Relaxed structures from a DFT study of Fe on Si's site at the 30° Shockley partial in Si (Fd-3m)

They can include metastable forms and reference structures, such as a clean host or a free molecule. Learned potentials proposed many of the starting structures, and made any amorphous part.

The defect in the dipole's cell (FeSi575, charge -1, net moment 3 μB), relaxed in r2SCAN:
576
Lattice="20.5541 -18.8822 0.9265 19.5229 18.8822 -0.7957 0 0 15.3992" pbc="T T T"
Si 11.991 9.036 -0.326
Si 27.57 9.819 -0.256
Si 16.5 5.893 -0.154
Si 25.388 6.665 -0.164
Si 25.365 9.015 -0.179
Si 14.228 9.826 -0.21
Si 14.247 12.197 -0.197
Si 16.552 3.536 -0.085
Si 23.235 3.527 -0.062
Si 23.177 5.88 -0.12
Si 18.726 6.671 -0.124
Si 18.705 9.028 -0.142
Si 20.93 9.808 -0.135
Si 20.936 12.165 -0.109
Si 23.157 12.948 -0.132
Si 16.492 12.968 -0.126
Si 16.544 15.33 -0.056
Si 23.191 15.305 -0.068
Si 21.025 2.74 -0.042
Si 18.792 16.111 -0.026
Si 12.381 -0.411 0.142
Si 18.919 -0.397 0.083
Si 14.552 0.391 0.069
Si 21.125 0.386 0.066
Si 12.423 -2.779 0.268
Si 25.764 -2.75 0.252
Si 10.288 -6.037 0.44
Si 10.284 -3.728 0.438
Si 30.298 -3.482 0.399
Si 30.296 -5.857 0.482
Si 8.049 -6.731 0.559
Si 32.531 -2.684 0.629
Si 5.876 -2.774 0.671
Si 5.952 -0.393 0.848
Si 3.787 0.408 0.94
Si 39.538 -0.404 1.072
Si 37.345 0.398 1.114
Si 4.064 2.763 1.163
Si 6.333 3.53 1.242
Fe 32.813 -0.479 1.349
Si 6.378 5.895 1.317
Si 33.132 3.597 1.456
Si 33.135 5.936 1.49
Si 8.627 6.652 1.515
Si 28.71 6.707 1.623
Si 28.692 9.047 1.64
Si 10.875 9.857 1.569
Si 9.187 -0.625 1.718
Si 10.951 2.695 1.679
Si 30.947 2.8 1.704
Si 13.136 5.884 1.676
Si 26.513 5.888 1.748
Si 15.353 9.04 1.726
Si 13.175 3.52 1.76
Si 26.563 3.533 1.805
Si 19.845 5.882 1.81
Si 15.366 6.676 1.754
Si 22.063 6.663 1.804
Si 22.038 9.016 1.787
Si 17.586 9.818 1.777
Si 24.256 9.797 1.754
Si 24.254 12.146 1.775
Si 17.599 12.179 1.8
Si 19.832 12.958 1.823
Si 24.491 0.386 1.949
Si 17.683 2.746 1.862
Si 24.361 2.74 1.862
Si 19.901 3.527 1.87
Si 19.88 15.316 1.892
Si 22.108 16.107 1.88
Si 15.6 -0.399 2.042
Si 22.283 -0.401 1.981
Si 28.9 -0.372 1.99
Si 11.247 0.368 2.038
Si 17.805 0.393 2.005
Si 17.963 -16.115 2.101
Si 20.187 -15.319 2.081
Si 20.181 -3.535 2.113
Si 15.726 -2.753 2.129
Si 22.399 -2.754 2.118
Si 20.24 -12.962 2.154
Si 15.821 -12.16 2.21
Si 22.469 -12.179 2.168
Si 15.823 -9.811 2.234
Si 22.487 -9.819 2.197
Si 18.038 -9.026 2.195
Si 24.718 -9.041 2.241
Si 18.016 -6.673 2.181
Si 24.71 -6.678 2.22
Si 13.571 -5.907 2.246
Si 20.233 -5.89 2.169
Si 13.528 -3.553 2.194
Si 26.914 -3.527 2.214
Si 26.94 -5.891 2.294
Si 9.169 -2.885 2.329
Si 29.139 -2.707 2.278
Si 29.201 -9.847 2.396
Si 11.39 -9.069 2.356
Si 11.376 -6.731 2.375
Si 31.443 -6.639 2.443
Si 6.943 -5.959 2.502
Si 6.961 -3.62 2.546
Si 30.993 0.548 2.452
Si 33.675 -5.821 2.616
Si 33.694 -3.418 2.63
Si 7.256 0.365 2.696
Si 35.976 -2.728 2.785
Si 2.715 -0.407 2.858
Si 0.525 0.4 2.908
Si 36.178 -0.365 3.002
Si 34.004 0.515 3.113
Si 7.479 2.706 3.15
Si 34.211 2.838 3.37
Si 32.031 6.711 3.437
Si 9.749 3.436 3.534
Si 9.755 5.828 3.473
Si 11.991 9.041 3.52
Si 29.811 3.697 3.566
Si 29.795 6.009 3.558
Si 11.989 6.658 3.572
Si 14.223 9.846 3.627
Si 27.585 9.805 3.591
Si 14.232 12.226 3.629
Si 14.32 2.738 3.726
Si 27.669 2.757 3.733
Si 16.495 5.888 3.694
Si 23.187 5.88 3.727
Si 18.722 6.669 3.725
Si 25.399 6.669 3.679
Si 18.704 9.027 3.703
Si 25.371 9.019 3.668
Si 20.93 9.809 3.713
Si 20.942 12.167 3.736
Si 23.166 12.95 3.715
Si 16.481 12.978 3.718
Si 21.032 2.741 3.804
Si 16.546 3.529 3.766
Si 23.242 3.525 3.783
Si 16.525 15.342 3.782
Si 23.213 15.308 3.775
Si 18.773 16.115 3.825
Si 18.961 -0.395 3.92
Si 25.534 -0.401 3.925
Si 14.441 0.387 3.949
Si 21.166 0.388 3.902
Si 27.712 0.389 3.862
Si 21.275 -16.114 3.997
Si 23.517 -15.321 4.021
Si 19.058 -2.749 4.027
Si 12.228 -0.429 4.047
Si 16.898 -15.288 4.056
Si 23.576 -12.962 4.095
Si 16.926 -12.94 4.119
Si 19.143 -12.161 4.089
Si 19.15 -9.807 4.117
Si 21.372 -9.029 4.119
Si 21.352 -6.673 4.104
Si 16.903 -5.892 4.107
Si 23.577 -5.896 4.129
Si 16.85 -3.539 4.053
Si 23.53 -3.54 4.065
Si 12.416 -2.775 4.124
Si 25.75 -2.749 4.101
Si 25.819 -12.186 4.159
Si 25.845 -9.818 4.18
Si 14.714 -9.031 4.169
Si 14.693 -6.682 4.159
Si 28.095 -6.653 4.245
Si 12.509 -9.839 4.253
Si 28.085 -9.034 4.294
Si 10.245 -5.917 4.296
Si 30.331 -5.823 4.337
Si 10.226 -3.556 4.301
Si 30.349 -3.431 4.271
Si 8.047 -6.73 4.41
Si 5.917 -2.794 4.512
Si 32.628 -2.674 4.611
Si 6.132 -0.432 4.635
Si 3.925 0.391 4.741
Si 39.463 -0.398 4.937
Si 30.908 0.639 4.859
Si 37.26 0.408 4.985
Si 4.084 2.755 5.001
Si 32.986 -0.35 5.054
Si 6.347 3.52 5.075
Si 6.387 5.889 5.158
Si 33.13 3.652 5.304
Si 30.93 2.899 5.434
Si 33.136 5.977 5.355
Si 8.632 6.65 5.359
Si 10.875 9.852 5.419
Si 10.924 2.681 5.543
Si 13.128 5.874 5.527
Si 28.702 6.715 5.52
Si 28.69 9.053 5.513
Si 13.16 3.505 5.613
Si 26.505 5.894 5.605
Si 15.359 6.673 5.598
Si 22.065 6.662 5.649
Si 15.349 9.041 5.563
Si 22.039 9.015 5.634
Si 17.585 9.815 5.621
Si 24.255 9.794 5.602
Si 24.25 12.143 5.628
Si 17.601 12.177 5.637
Si 28.96 -0.355 5.749
Si 17.688 2.746 5.707
Si 24.352 2.743 5.72
Si 19.904 3.528 5.716
Si 26.551 3.541 5.652
Si 19.847 5.882 5.656
Si 19.835 12.957 5.665
Si 19.886 15.315 5.728
Si 22.118 16.107 5.717
Si 15.634 -0.4 5.846
Si 17.831 0.393 5.825
Si 24.448 0.389 5.844
Si 20.183 -15.318 5.939
Si 22.251 -0.401 5.861
Si 17.954 -16.111 5.963
Si 20.236 -12.959 6.006
Si 22.466 -12.173 6.021
Si 22.488 -9.814 6.047
Si 18.04 -9.021 6.048
Si 18.015 -6.669 6.036
Si 20.232 -5.888 6.023
Si 13.534 -3.557 6.042
Si 20.177 -3.534 5.966
Si 15.731 -2.754 5.97
Si 22.394 -2.754 5.971
Si 11.092 0.349 5.987
Si 15.829 -12.146 6.061
Si 15.825 -9.8 6.087
Si 24.721 -9.033 6.093
Si 24.715 -6.67 6.069
Si 13.576 -5.91 6.088
Si 26.948 -5.878 6.142
Si 26.919 -3.511 6.061
Si 29.154 -2.691 6.13
Si 29.203 -9.849 6.245
Si 11.389 -9.07 6.183
Si 11.379 -6.734 6.177
Si 31.445 -6.646 6.301
Si 9.145 -2.876 6.307
Si 6.937 -5.963 6.357
Si 6.944 -3.625 6.424
Si 33.688 -5.874 6.492
Si 33.721 -3.502 6.555
Si 2.768 -0.404 6.646
Si 7.095 0.392 6.647
Si 35.989 -2.752 6.657
Si 0.572 0.399 6.705
Si 36.158 -0.389 6.923
Si 9.145 -0.623 6.96
Si 7.45 2.723 7.019
Si 33.955 0.427 7.067
Si 34.163 2.789 7.196
Si 9.747 5.832 7.326
Si 32.027 6.731 7.3
Si 9.734 3.443 7.39
Si 29.849 3.566 7.427
Si 29.827 5.921 7.416
Si 11.985 6.653 7.422
Si 11.992 9.034 7.37
Si 27.57 9.82 7.444
Si 16.501 5.892 7.538
Si 25.387 6.667 7.534
Si 25.364 9.016 7.52
Si 14.232 9.819 7.48
Si 14.254 12.188 7.49
Si 14.334 2.737 7.572
Si 27.662 2.768 7.58
Si 16.553 3.535 7.61
Si 23.232 3.529 7.636
Si 23.176 5.881 7.58
Si 18.727 6.67 7.572
Si 18.705 9.028 7.55
Si 20.931 9.807 7.561
Si 20.936 12.164 7.584
Si 23.158 12.947 7.564
Si 16.498 12.958 7.568
Si 16.555 15.318 7.636
Si 23.192 15.304 7.627
Si 27.834 0.42 7.676
Si 21.023 2.742 7.657
Si 18.8 16.108 7.671
Si 21.29 -16.116 7.84
Si 12.382 -0.412 7.841
Si 18.917 -0.396 7.784
Si 25.627 -0.395 7.752
Si 14.554 0.39 7.768
Si 21.122 0.387 7.766
Si 16.864 -15.312 7.91
Si 23.53 -15.325 7.861
Si 23.582 -12.965 7.939
Si 19.133 -12.172 7.941
Si 16.841 -3.535 7.906
Si 23.533 -3.535 7.913
Si 19.049 -2.749 7.879
Si 16.91 -12.956 7.972
Si 25.824 -12.193 8.003
Si 19.146 -9.815 7.967
Si 25.846 -9.824 8.027
Si 14.708 -9.03 8.024
Si 21.37 -9.031 7.97
Si 14.683 -6.681 8.013
Si 21.355 -6.674 7.953
Si 16.893 -5.889 7.96
Si 23.581 -5.893 7.978
Si 12.423 -2.78 7.967
Si 25.758 -2.746 7.951
Si 12.492 -9.809 8.112
Si 28.084 -9.039 8.143
Si 28.089 -6.658 8.096
Si 10.289 -6.038 8.141
Si 10.285 -3.729 8.138
Si 30.328 -3.44 8.134
Si 30.324 -5.832 8.192
Si 8.049 -6.73 8.259
Si 5.877 -2.776 8.368
Si 32.601 -2.708 8.497
Si 5.952 -0.394 8.541
Si 3.788 0.408 8.629
Si 39.558 -0.407 8.759
Si 37.37 0.398 8.806
Si 4.065 2.762 8.861
Si 6.333 3.528 8.941
Si 32.828 -0.375 8.992
Si 6.377 5.893 9.016
Si 33.122 3.606 9.164
Si 33.135 5.945 9.199
Si 8.626 6.648 9.213
Si 28.701 6.722 9.336
Si 28.688 9.058 9.347
Si 10.876 9.841 9.268
Si 9.185 -0.625 9.416
Si 10.951 2.693 9.377
Si 30.913 2.872 9.385
Si 13.137 5.88 9.373
Si 15.369 6.666 9.447
Si 15.359 9.026 9.416
Si 13.175 3.517 9.458
Si 26.552 3.543 9.509
Si 19.844 5.884 9.509
Si 26.506 5.896 9.452
Si 22.063 6.664 9.504
Si 22.037 9.017 9.486
Si 17.59 9.81 9.473
Si 24.255 9.797 9.454
Si 24.252 12.147 9.474
Si 17.606 12.169 9.495
Si 19.837 12.952 9.52
Si 17.682 2.748 9.562
Si 24.353 2.745 9.564
Si 19.901 3.528 9.571
Si 19.887 15.31 9.589
Si 22.114 16.105 9.577
Si 15.6 -0.398 9.743
Si 22.272 -0.4 9.686
Si 28.838 -0.376 9.671
Si 11.246 0.367 9.736
Si 17.805 0.394 9.706
Si 24.476 0.39 9.658
Si 17.967 -16.116 9.802
Si 20.192 -15.32 9.781
Si 20.176 -3.535 9.812
Si 15.726 -2.752 9.829
Si 22.393 -2.753 9.816
Si 20.24 -12.963 9.854
Si 15.823 -12.158 9.915
Si 22.47 -12.179 9.868
Si 15.822 -9.809 9.937
Si 22.487 -9.82 9.896
Si 18.037 -9.026 9.896
Si 24.719 -9.04 9.941
Si 18.015 -6.673 9.881
Si 24.708 -6.678 9.919
Si 13.571 -5.905 9.948
Si 20.231 -5.89 9.869
Si 13.528 -3.552 9.895
Si 26.902 -3.526 9.915
Si 26.939 -5.89 9.994
Si 9.169 -2.885 10.028
Si 29.127 -2.707 9.995
Si 30.905 0.608 9.989
Si 29.201 -9.852 10.096
Si 11.388 -9.064 10.067
Si 11.375 -6.726 10.081
Si 31.45 -6.658 10.149
Si 6.942 -5.96 10.203
Si 6.96 -3.62 10.245
Si 33.7 -5.903 10.336
Si 33.744 -3.538 10.401
Si 7.253 0.363 10.394
Si 36.014 -2.774 10.498
Si 2.728 -0.409 10.55
Si 0.543 0.397 10.6
Si 36.299 -0.42 10.721
Si 34.131 0.367 10.84
Si 7.477 2.704 10.849
Si 34.203 2.748 11.035
Si 9.748 3.431 11.233
Si 9.753 5.822 11.172
Si 32.035 6.702 11.151
Si 11.992 9.027 11.221
Si 29.804 3.705 11.281
Si 29.794 6.015 11.266
Si 11.988 6.647 11.271
Si 14.234 9.802 11.328
Si 27.583 9.808 11.3
Si 14.257 12.164 11.339
Si 14.319 2.738 11.427
Si 27.662 2.764 11.434
Si 16.494 5.889 11.395
Si 23.185 5.881 11.43
Si 18.722 6.669 11.426
Si 25.396 6.672 11.385
Si 18.704 9.027 11.405
Si 25.368 9.022 11.371
Si 20.93 9.808 11.414
Si 20.942 12.166 11.437
Si 16.495 12.95 11.422
Si 23.166 12.949 11.415
Si 21.031 2.743 11.507
Si 16.545 3.53 11.466
Si 23.241 3.527 11.488
Si 16.547 15.308 11.498
Si 23.214 15.308 11.476
Si 18.788 16.104 11.526
Si 18.96 -0.394 11.624
Si 25.534 -0.399 11.627
Si 14.44 0.388 11.649
Si 21.165 0.39 11.609
Si 27.711 0.397 11.57
Si 21.278 -16.117 11.697
Si 23.519 -15.323 11.72
Si 19.057 -2.749 11.728
Si 12.227 -0.428 11.747
Si 16.884 -15.321 11.755
Si 16.917 -12.964 11.819
Si 23.576 -12.964 11.795
Si 19.136 -12.175 11.788
Si 19.144 -9.818 11.817
Si 21.367 -9.035 11.818
Si 21.348 -6.678 11.802
Si 16.903 -5.892 11.808
Si 23.573 -5.9 11.828
Si 16.849 -3.539 11.754
Si 23.52 -3.543 11.762
Si 12.415 -2.774 11.825
Si 25.738 -2.749 11.8
Si 25.818 -12.189 11.858
Si 25.843 -9.822 11.879
Si 14.714 -9.032 11.872
Si 14.693 -6.682 11.86
Si 28.091 -6.662 11.944
Si 12.512 -9.845 11.96
Si 28.082 -9.042 11.993
Si 10.243 -5.913 11.999
Si 30.329 -5.843 12.036
Si 10.224 -3.553 12.002
Si 30.345 -3.455 11.973
Si 8.045 -6.728 12.114
Si 5.918 -2.794 12.213
Si 32.633 -2.733 12.318
Si 6.131 -0.432 12.336
Si 3.923 0.389 12.444
Si 30.974 0.585 12.45
Si 39.512 -0.41 12.639
Si 37.328 0.391 12.695
Si 4.083 2.753 12.701
Si 33.038 -0.421 12.761
Si 6.346 3.517 12.775
Si 6.384 5.885 12.857
Si 33.152 3.571 13.003
Si 33.148 5.918 13.05
Si 30.945 2.84 13.109
Si 8.63 6.643 13.058
Si 10.872 9.838 13.117
Si 10.923 2.681 13.244
Si 13.127 5.872 13.229
Si 28.708 6.706 13.233
Si 28.692 9.046 13.218
Si 13.16 3.504 13.314
Si 26.507 5.892 13.308
Si 15.361 6.667 13.305
Si 15.352 9.032 13.277
Si 22.037 9.016 13.336
Si 17.587 9.811 13.327
Si 24.253 9.795 13.305
Si 24.248 12.144 13.33
Si 29.009 -0.366 13.417
Si 17.687 2.748 13.409
Si 24.356 2.742 13.423
Si 19.904 3.529 13.419
Si 26.556 3.54 13.361
Si 19.846 5.884 13.358
Si 22.064 6.663 13.352
Si 17.605 12.171 13.351
Si 19.837 12.954 13.37
Si 19.89 15.312 13.436
Si 22.12 16.107 13.42
Si 15.633 -0.399 13.547
Si 17.829 0.394 13.527
Si 20.181 -15.321 13.638
Si 22.261 -0.401 13.565
Si 24.463 0.388 13.553
Si 17.956 -16.123 13.663
Si 20.235 -12.964 13.706
Si 22.464 -12.177 13.72
Si 22.485 -9.818 13.746
Si 18.037 -9.029 13.747
Si 18.014 -6.675 13.735
Si 20.23 -5.891 13.722
Si 13.534 -3.556 13.742
Si 20.177 -3.536 13.666
Si 15.731 -2.754 13.671
Si 22.393 -2.755 13.672
Si 11.091 0.349 13.688
Si 15.826 -12.164 13.76
Si 15.823 -9.814 13.786
Si 24.717 -9.038 13.792
Si 24.71 -6.675 13.767
Si 13.575 -5.909 13.789
Si 26.942 -5.886 13.838
Si 26.906 -3.519 13.751
Si 29.136 -2.708 13.816
Si 29.199 -9.858 13.944
Si 11.389 -9.071 13.884
Si 11.378 -6.734 13.877
Si 31.44 -6.665 14
Si 9.143 -2.874 14.008
Si 6.935 -5.96 14.059
Si 6.942 -3.623 14.126
Si 33.696 -5.929 14.174
Si 33.733 -3.581 14.236
Si 35.99 -2.77 14.348
Si 2.773 -0.405 14.356
Si 0.577 0.395 14.422
Si 7.092 0.393 14.35
Si 36.191 -0.405 14.592
Si 9.143 -0.621 14.662
Si 7.449 2.724 14.72
Si 33.978 0.29 14.837
Si 34.163 2.689 14.911
Si 9.746 5.832 15.028
Si 32.035 6.709 14.986
Si 9.733 3.443 15.091
Si 29.884 3.507 15.133
Si 29.845 5.877 15.112
Si 11.984 6.655 15.124
Si 14.333 2.738 15.273
Si 27.681 2.754 15.278
Si 27.896 0.41 15.375
Si 21.287 -16.118 15.541
Si 25.67 -0.397 15.451
Si 16.845 -15.339 15.608
Si 23.527 -15.328 15.561
Si 23.578 -12.969 15.639
Si 19.127 -12.181 15.64
Si 16.841 -3.537 15.605
Si 23.536 -3.535 15.613
Si 19.049 -2.75 15.579
Si 16.905 -12.977 15.671
Si 25.819 -12.201 15.703
Si 19.144 -9.822 15.667
Si 25.838 -9.834 15.727
Si 14.708 -9.035 15.72
Si 21.368 -9.035 15.669
Si 14.682 -6.685 15.711
Si 21.355 -6.676 15.652
Si 16.893 -5.892 15.658
Si 23.582 -5.894 15.678
Si 12.495 -9.826 15.802
Si 28.073 -9.054 15.841
Si 28.072 -6.68 15.792
